Relaxed surfaces of GdAu (Cmcm)

Miller indices refer to the conventional cell with roughly a = 3.8 Å, b = 10.9 Å, c = 4.6 Å. A slab's termination, or an adsorbate's site, needn't be the most stable one. Unless it was free, the lattice is the bulk crystal's, which may come from another functional.

A (010) slab (4 Au and 4 Gd atoms), relaxed in RPBE:
8
Lattice="3.8771 0 0 0 4.7713 0 0 0 24.0669" pbc="T T F"
Gd 0 1.193 7.804
Au 1.939 3.579 8.259
Au 1.939 1.193 10.231
Gd 0 3.579 10.767
Gd 1.939 1.193 13.3
Au 0 3.579 13.836
Au 0 1.193 15.807
Gd 1.939 3.579 16.263

A (010) slab with H added as an adsorbate (8 Au, 8 Gd and 1 H atoms, net moment 0.1 μB), relaxed in RPBE with the first 8 atoms held:
17
Lattice="3.8771 4.7713 0 -3.8771 4.7713 0 0 0 24.0669" pbc="T T F"
Gd 0 1.193 6.554
Gd 0 5.964 6.554
Au -1.939 3.579 7.009
Au 1.939 3.579 7.009
Au -1.939 5.964 8.981
Au 1.939 5.964 8.981
Gd 0 3.579 9.517
Gd 0 8.35 9.517
Gd -1.939 5.964 12.059
Gd 1.939 5.964 12.059
Au 0 3.579 12.59
Au 0 8.35 12.563
Au 0 1.096 14.485
Au 0 6.061 14.485
Gd -1.805 3.579 15.119
Gd 1.805 3.579 15.119
H 0 3.579 16.437

A (010) slab with OH added as an adsorbate (8 Au, 8 Gd, 1 H and 1 O atoms, net moment 0.2 μB), relaxed in RPBE with the first 8 atoms held:
18
Lattice="3.8771 4.7713 0 -3.8771 4.7713 0 0 0 24.0669" pbc="T T F"
Gd 0 1.193 6.554
Gd 0 5.964 6.554
Au -1.939 3.579 7.009
Au 1.939 3.579 7.009
Au -1.939 5.964 8.981
Au 1.939 5.964 8.981
Gd 0 3.579 9.517
Gd 0 8.35 9.517
Gd -1.936 5.965 12.053
Gd 1.939 5.967 12.053
Au 0.002 3.586 12.536
Au 0 8.357 12.61
Au 0.001 1.332 14.444
Au 0.002 5.842 14.457
Gd -2.074 3.567 15.164
Gd 2.076 3.566 15.163
O 0.001 8.46 16.66
H 0 9.314 17.132
